Relaxed structures: I41/amd Sn(110) on Cmcm Fe3Al2Si4(001)

7 cells of Sn(110) on 4 of Fe3Al2Si4(001), with [1-13] along [1-10]; the film is strained by +0.1% and −4.8% in the plane and +2.2% along its normal. The learned potential PET-MAD placed the film on the substrate, for up to three pairs of terminations. DFT then relaxed up to 6 Å on each side of the interface, with the rest of the substrate held and the rest of the film rigid, and the same atoms of each slab alone.

The interface (Al24Fe36Si48Sn42), relaxed in r2SCAN+rVV10:
150
Lattice="-1.8103 6.0519 0 -12.6723 -6.0519 0 0 0 40.32" pbc="T T F"
Si -12.673 -3.809 7.117
Si -9.053 -3.809 7.117
Si -10.865 -1.843 7.106
Si -7.244 -1.843 7.106
Si -7.242 2.243 7.117
Si -3.622 2.243 7.117
Si -5.434 4.209 7.106
Si -1.813 4.209 7.106
Al -12.676 0.643 7.958
Al -9.055 0.643 7.958
Al -5.434 0.643 7.958
Al -1.813 0.643 7.958
Fe -12.673 -1.838 8.322
Fe -9.052 -1.838 8.322
Fe -5.431 -1.838 8.322
Fe -3.621 4.214 8.322
Fe -12.673 -4.294 9.508
Fe -9.053 -4.294 9.508
Si -10.862 -2.978 9.524
Si -7.241 -2.978 9.524
Si -10.864 -0.57 9.482
Si -7.244 -0.57 9.482
Si -3.623 -0.57 9.482
Fe -7.242 1.758 9.508
Fe -3.622 1.758 9.508
Si -5.431 3.074 9.524
Si -1.81 3.074 9.524
Si -1.813 5.482 9.482
Fe -12.674 -1.82 10.744
Fe -9.054 -1.82 10.744
Fe -5.433 -1.82 10.744
Fe -3.623 4.232 10.744
Al -12.673 0.678 10.878
Al -9.053 0.678 10.878
Al -5.432 0.678 10.878
Al -1.811 0.678 10.878
Si -12.671 -3.885 11.857
Si -9.051 -3.885 11.857
Si -7.241 2.167 11.857
Si -3.62 2.167 11.857
Si -10.862 -2.187 12.111
Si -7.241 -2.187 12.111
Si -5.431 3.865 12.111
Si -1.81 3.865 12.111
Al -12.672 -0.696 13.07
Al -9.052 -0.696 13.07
Al -5.431 -0.696 13.07
Al -1.81 -0.696 13.07
Fe -10.862 -4.239 13.23
Fe -9.052 1.812 13.23
Fe -5.431 1.812 13.23
Fe -1.81 1.812 13.23
Si -12.672 -5.497 14.467
Si -12.672 -3.131 14.467
Si -9.052 -3.131 14.467
Fe -10.862 -1.78 14.467
Fe -7.241 -1.78 14.467
Si -10.862 0.555 14.467
Si -7.241 0.555 14.467
Si -3.621 0.555 14.467
Si -7.241 2.921 14.467
Si -3.621 2.921 14.467
Fe -5.431 4.272 14.467
Fe -1.81 4.272 14.467
Fe -10.861 -4.234 15.697
Fe -9.062 1.821 15.691
Fe -5.416 1.818 15.681
Fe -1.812 1.827 15.706
Al -12.671 -0.695 15.878
Al -9.054 -0.692 15.878
Al -5.427 -0.698 15.87
Al -1.809 -0.686 15.886
Si -10.862 -2.198 16.833
Si -7.239 -2.194 16.837
Si -5.427 3.856 16.82
Si -1.809 3.864 16.857
Si -12.671 -3.869 17.122
Si -9.051 -3.854 17.125
Si -7.233 2.184 17.081
Si -3.623 2.206 17.129
Al -5.415 0.702 18.03
Al -12.655 0.7 18.053
Al -9.051 0.712 18.052
Al -1.836 0.705 18.072
Fe -12.656 -1.811 18.216
Fe -9.058 -1.809 18.213
Fe -5.416 -1.812 18.155
Fe -3.633 4.247 18.213
Fe -7.219 1.773 19.335
Fe -12.652 -4.274 19.407
Fe -9.059 -4.273 19.448
Si -7.215 -0.566 19.365
Si -1.801 5.475 19.401
Si -10.807 -0.548 19.479
Si -3.692 -0.534 19.527
Fe -3.658 1.791 19.457
Si -7.207 -2.978 19.555
Si -10.84 -2.905 19.604
Si -1.811 3.091 19.57
Si -5.477 3.152 19.62
Fe -5.52 -1.714 20.584
Fe -3.607 4.272 20.648
Fe -12.681 -1.798 20.672
Fe -8.926 -1.76 20.66
Al -12.658 0.642 20.834
Al -1.807 0.616 20.824
Al -8.86 0.726 20.872
Al -5.594 0.746 20.883
Sn -12.659 -3.859 22.244
Sn -8.966 -3.883 22.289
Sn -3.491 2.214 22.291
Sn -3.784 -1.651 22.409
Sn -10.773 -1.319 22.424
Sn -7.125 -1.196 22.549
Sn -1.794 4.993 22.469
Sn -6.195 1.529 23.693
Sn -6.835 -3.143 24.829
Sn -12.248 0.46 24.759
Sn -4.058 -0.22 24.971
Sn -2.96 3.889 25.002
Sn -9.497 -1.411 25.119
Sn -12.982 -3.827 25.169
Sn -12.037 -1.76 26.929
Sn -6.181 -1.055 26.941
Sn -8.669 0.734 26.923
Sn -5.368 3.281 26.947
Sn -9.485 -3.76 26.97
Sn -2.788 1.525 26.96
Sn -1.99 5.862 26.966
Sn -11.26 -4.846 29.107
Sn -7.898 -2.253 29.107
Sn -10.485 -0.524 29.107
Sn -4.536 0.341 29.107
Sn -7.122 2.07 29.107
Sn -1.174 2.935 29.107
Sn -3.76 4.664 29.107
Sn -10.881 -2.68 31.237
Sn -4.933 -1.816 31.237
Sn -13.467 -0.951 31.237
Sn -7.519 -0.087 31.237
Sn -1.571 0.778 31.237
Sn -10.105 1.642 31.237
Sn -4.157 2.507 31.237
Sn -12.555 -3.986 33.315
Sn -6.607 -3.122 33.315
Sn -9.193 -1.392 33.315
Sn -3.245 -0.528 33.315
Sn -11.779 0.337 33.315
Sn -5.831 1.201 33.315
Sn -2.469 3.795 33.315

The strained slab of I41/amd Sn(110) alone (Sn42), relaxed in r2SCAN+rVV10:
42
Lattice="-1.8103 6.0519 0 -12.6723 -6.0519 0 0 0 24" pbc="T T F"
Sn -8.551 -3.79 6.664
Sn -11.138 -2.062 6.663
Sn -5.19 -1.198 6.664
Sn -13.725 -0.334 6.664
Sn -7.775 0.533 6.664
Sn -1.828 1.396 6.664
Sn -4.413 3.126 6.664
Sn -12.315 -3.882 8.7
Sn -6.367 -3.017 8.701
Sn -8.953 -1.288 8.7
Sn -3.005 -0.424 8.7
Sn -11.539 0.44 8.699
Sn -5.591 1.306 8.7
Sn -2.229 3.899 8.701
Sn -9.84 -3.183 10.901
Sn -12.426 -1.454 10.901
Sn -6.478 -0.589 10.901
Sn -0.53 0.275 10.901
Sn -9.064 1.14 10.901
Sn -3.116 2.004 10.902
Sn -5.702 3.734 10.902
Sn -11.289 -4.735 13.044
Sn -7.927 -2.141 13.044
Sn -10.514 -0.412 13.044
Sn -4.565 0.452 13.044
Sn -7.151 2.181 13.044
Sn -1.203 3.046 13.044
Sn -3.789 4.775 13.044
Sn -10.91 -2.569 15.175
Sn -4.962 -1.705 15.175
Sn -13.496 -0.84 15.175
Sn -7.548 0.025 15.175
Sn -1.6 0.889 15.175
Sn -10.134 1.754 15.175
Sn -4.186 2.618 15.175
Sn -12.584 -3.875 17.252
Sn -6.636 -3.01 17.252
Sn -9.222 -1.281 17.252
Sn -3.274 -0.417 17.252
Sn -11.808 0.448 17.252
Sn -5.86 1.313 17.252
Sn -2.498 3.906 17.252

The interface (Al24Fe36Si48Sn42), relaxed in r2SCAN+rVV10:
150
Lattice="-1.8103 6.0519 0 -12.6723 -6.0519 0 0 0 40.32" pbc="T T F"
Si -12.655 -3.673 6.802
Si -9.034 -3.673 6.802
Si -7.224 2.379 6.802
Si -3.603 2.379 6.802
Al -12.668 0.679 7.484
Al -9.048 0.679 7.484
Al -5.427 0.679 7.484
Al -1.806 0.679 7.484
Fe -12.672 -1.762 7.945
Fe -9.051 -1.762 7.945
Fe -5.43 -1.762 7.945
Fe -3.62 4.289 7.945
Si -10.863 -2.934 8.909
Si -7.242 -2.934 8.909
Si -10.862 -0.548 8.939
Si -7.242 -0.548 8.939
Si -3.621 -0.548 8.939
Si -5.432 3.118 8.909
Si -1.811 3.118 8.909
Si -1.811 5.504 8.939
Fe -12.675 -4.281 9.075
Fe -9.054 -4.281 9.075
Fe -7.244 1.771 9.075
Fe -3.623 1.771 9.075
Fe -12.674 -1.823 10.316
Fe -9.054 -1.823 10.316
Fe -5.433 -1.823 10.316
Fe -3.623 4.229 10.316
Al -12.674 0.673 10.406
Al -9.053 0.673 10.406
Al -5.432 0.673 10.406
Al -1.812 0.673 10.406
Si -12.672 -3.888 11.391
Si -9.051 -3.888 11.391
Si -7.241 2.164 11.391
Si -3.62 2.164 11.391
Si -10.863 -2.186 11.66
Si -7.242 -2.186 11.66
Si -5.432 3.866 11.66
Si -1.811 3.866 11.66
Al -12.672 -0.696 12.617
Al -9.052 -0.696 12.617
Al -5.431 -0.696 12.617
Al -1.81 -0.696 12.617
Fe -10.862 -4.239 12.778
Fe -9.052 1.812 12.778
Fe -5.431 1.812 12.778
Fe -1.81 1.812 12.778
Si -12.672 -5.497 14.015
Si -12.672 -3.131 14.015
Si -9.052 -3.131 14.015
Fe -10.862 -1.78 14.015
Fe -7.241 -1.78 14.015
Si -10.862 0.555 14.015
Si -7.241 0.555 14.015
Si -3.621 0.555 14.015
Si -7.241 2.921 14.015
Si -3.621 2.921 14.015
Fe -5.431 4.272 14.015
Fe -1.81 4.272 14.015
Fe -10.862 -4.239 15.252
Fe -9.052 1.812 15.252
Fe -5.431 1.812 15.252
Fe -1.81 1.812 15.252
Al -12.672 -0.696 15.412
Al -9.052 -0.696 15.412
Al -5.431 -0.696 15.412
Al -1.81 -0.696 15.412
Si -10.86 -2.192 16.365
Si -7.242 -2.189 16.362
Si -5.432 3.859 16.368
Si -1.812 3.863 16.369
Si -12.672 -3.858 16.647
Si -9.05 -3.865 16.642
Si -7.244 2.192 16.646
Si -3.62 2.188 16.648
Al -12.678 0.703 17.603
Al -9.046 0.703 17.607
Al -5.437 0.704 17.603
Al -1.803 0.694 17.602
Fe -12.668 -1.814 17.738
Fe -9.051 -1.81 17.729
Fe -5.431 -1.81 17.742
Fe -3.626 4.235 17.736
Fe -12.674 -4.272 19.018
Fe -9.057 -4.265 18.987
Si -7.248 -2.916 19.017
Si -10.864 -0.562 18.956
Si -7.248 -0.557 19.008
Si -3.62 -0.567 18.971
Fe -7.245 1.795 19.003
Fe -3.611 1.774 19.012
Si -1.804 3.126 19.043
Si -1.8 5.49 19.006
Si -10.865 -2.928 19.07
Si -5.428 3.119 19.081
Fe -12.676 -1.783 20.149
Fe -9.055 -1.78 20.143
Fe -3.599 4.245 20.143
Fe -5.438 -1.773 20.166
Al -1.799 0.635 20.421
Al -12.643 0.655 20.444
Al -5.46 0.665 20.414
Al -9.057 0.632 20.464
Si -12.593 -3.695 21.34
Si -8.872 -3.714 21.303
Si -7.417 2.342 21.325
Si -3.682 2.329 21.343
Sn -10.891 -1.364 22.006
Sn -3.556 -1.345 21.958
Sn -7.27 -1.468 22.06
Sn -1.803 4.458 22.073
Sn -1.777 1.494 23.102
Sn -10.603 -4.33 23.217
Sn -5.715 1.523 23.157
Sn -8.692 -0.23 24.473
Sn -14.071 -0.224 24.76
Sn -5.124 3.963 24.767
Sn -11.399 -1.748 25.047
Sn -8.187 -3.511 25.147
Sn -5.845 -0.64 25.331
Sn -2.981 1.956 25.708
Sn -12.006 -3.884 27.166
Sn -11.232 0.622 27.181
Sn -2.55 -0.475 27.276
Sn -5.489 1.494 27.313
Sn -7.917 3.126 27.313
Sn -1.806 4.055 27.268
Sn -8.74 -1.141 27.358
Sn -10.327 -2.499 29.402
Sn -4.379 -1.635 29.402
Sn -12.913 -0.77 29.402
Sn -6.965 0.094 29.402
Sn -1.017 0.959 29.402
Sn -9.551 1.823 29.402
Sn -3.603 2.688 29.402
Sn -10.724 -4.656 31.532
Sn -13.31 -2.927 31.532
Sn -7.362 -2.062 31.532
Sn -9.948 -0.333 31.532
Sn -4 0.531 31.532
Sn -6.586 2.26 31.532
Sn -3.224 4.854 31.532
Sn -9.036 -3.368 33.61
Sn -11.622 -1.639 33.61
Sn -5.674 -0.774 33.61
Sn -14.208 0.09 33.61
Sn -8.26 0.955 33.61
Sn -2.312 1.819 33.61
Sn -4.898 3.549 33.61

The interface (Al24Fe36Si48Sn42), relaxed in r2SCAN+rVV10:
150
Lattice="-1.8103 6.0519 0 -12.6723 -6.0519 0 0 0 40.32" pbc="T T F"
Al -12.673 0.695 6.905
Al -9.052 0.695 6.905
Al -5.432 0.695 6.905
Al -1.811 0.695 6.905
Fe -12.671 -1.733 7.139
Fe -9.05 -1.733 7.139
Fe -5.43 -1.733 7.139
Fe -3.619 4.319 7.139
Si -10.86 -2.978 7.924
Si -7.239 -2.978 7.924
Si -5.429 3.074 7.924
Si -1.809 3.074 7.924
Si -10.86 -0.576 8.174
Si -7.239 -0.576 8.174
Si -3.619 -0.576 8.174
Si -1.809 5.476 8.174
Fe -12.672 -4.288 8.293
Fe -9.052 -4.288 8.293
Fe -7.241 1.764 8.293
Fe -3.621 1.764 8.293
Fe -12.676 -1.819 9.491
Fe -9.056 -1.819 9.491
Fe -5.435 -1.819 9.491
Fe -3.625 4.233 9.491
Al -12.673 0.679 9.64
Al -9.052 0.679 9.64
Al -5.431 0.679 9.64
Al -1.811 0.679 9.64
Si -12.671 -3.866 10.571
Si -9.051 -3.866 10.571
Si -7.24 2.186 10.571
Si -3.62 2.186 10.571
Si -10.863 -2.174 10.835
Si -7.242 -2.174 10.835
Si -5.432 3.878 10.835
Si -1.811 3.878 10.835
Al -12.672 -0.696 11.802
Al -9.052 -0.696 11.802
Al -5.431 -0.696 11.802
Al -1.81 -0.696 11.802
Fe -10.862 -4.239 11.962
Fe -9.052 1.812 11.962
Fe -5.431 1.812 11.962
Fe -1.81 1.812 11.962
Si -12.672 -5.497 13.199
Si -12.672 -3.131 13.199
Si -9.052 -3.131 13.199
Fe -10.862 -1.78 13.199
Fe -7.241 -1.78 13.199
Si -10.862 0.555 13.199
Si -7.241 0.555 13.199
Si -3.621 0.555 13.199
Si -7.241 2.921 13.199
Si -3.621 2.921 13.199
Fe -5.431 4.272 13.199
Fe -1.81 4.272 13.199
Fe -10.862 -4.239 14.436
Fe -9.052 1.812 14.436
Fe -5.431 1.812 14.436
Fe -1.81 1.812 14.436
Al -12.672 -0.696 14.596
Al -9.052 -0.696 14.596
Al -5.431 -0.696 14.596
Al -1.81 -0.696 14.596
Si -10.861 -2.191 15.534
Si -7.242 -2.19 15.547
Si -1.81 3.859 15.542
Si -5.432 3.864 15.55
Si -12.671 -3.87 15.824
Si -9.052 -3.867 15.824
Si -7.242 2.191 15.832
Si -3.621 2.188 15.826
Al -12.668 0.694 16.794
Al -9.049 0.701 16.798
Al -5.437 0.7 16.796
Al -1.811 0.697 16.798
Fe -12.67 -1.818 16.905
Fe -9.052 -1.808 16.905
Fe -5.436 -1.807 16.939
Fe -3.617 4.244 16.923
Si -10.861 -2.932 18.144
Fe -12.665 -4.285 18.203
Fe -9.055 -4.275 18.183
Si -7.247 -2.935 18.211
Si -10.855 -0.553 18.173
Si -7.246 -0.549 18.195
Si -3.632 -0.541 18.187
Fe -7.241 1.789 18.198
Fe -3.62 1.786 18.183
Si -5.434 3.132 18.186
Si -1.805 3.116 18.191
Si -1.804 5.495 18.163
Fe -12.675 -1.796 19.307
Fe -9.055 -1.776 19.308
Fe -5.448 -1.78 19.379
Fe -3.622 4.297 19.351
Al -12.668 0.596 19.713
Al -9.076 0.654 19.719
Al -5.442 0.658 19.708
Al -1.783 0.669 19.694
Si -9.187 -3.672 20.535
Si -7.249 2.374 20.536
Si -3.621 2.374 20.483
Si -12.527 -3.667 20.551
Si -10.854 -1.718 20.665
Si -3.617 -1.627 20.721
Si -1.787 4.494 20.74
Si -7.303 -1.537 20.773
Sn -4.22 0.549 22.49
Sn -13.714 0.295 22.646
Sn -7.268 0.637 22.573
Sn -1.687 2.396 22.63
Sn -7.827 -3.417 22.84
Sn -11.17 -1.253 23.173
Sn -4.654 3.713 23.203
Sn -10.579 -3.756 24.728
Sn -1.245 -0.417 24.841
Sn -7.409 -1.331 25.148
Sn -6.706 2.974 25.085
Sn -13.283 -2.217 25.166
Sn -9.96 0.44 25.166
Sn -3.863 1.19 25.44
Sn -12.425 -0.131 27.108
Sn -6.501 0.702 27.116
Sn -0.494 1.497 27.124
Sn -9.885 -1.992 27.157
Sn -3.916 -1.191 27.188
Sn -9.093 2.444 27.241
Sn -3.12 3.416 27.175
Sn -11.618 -3.125 29.306
Sn -5.669 -2.26 29.306
Sn -8.256 -0.531 29.306
Sn -2.307 0.333 29.306
Sn -10.842 1.198 29.306
Sn -4.894 2.062 29.306
Sn -1.532 4.656 29.306
Sn -12.014 -5.282 31.436
Sn -8.652 -2.688 31.436
Sn -11.239 -0.959 31.436
Sn -5.29 -0.094 31.436
Sn -7.877 1.635 31.436
Sn -1.928 2.499 31.436
Sn -4.514 4.228 31.436
Sn -10.326 -3.994 33.514
Sn -12.913 -2.264 33.514
Sn -6.964 -1.4 33.514
Sn -9.551 0.329 33.514
Sn -3.602 1.194 33.514
Sn -6.189 2.923 33.514
Sn -2.826 5.516 33.514
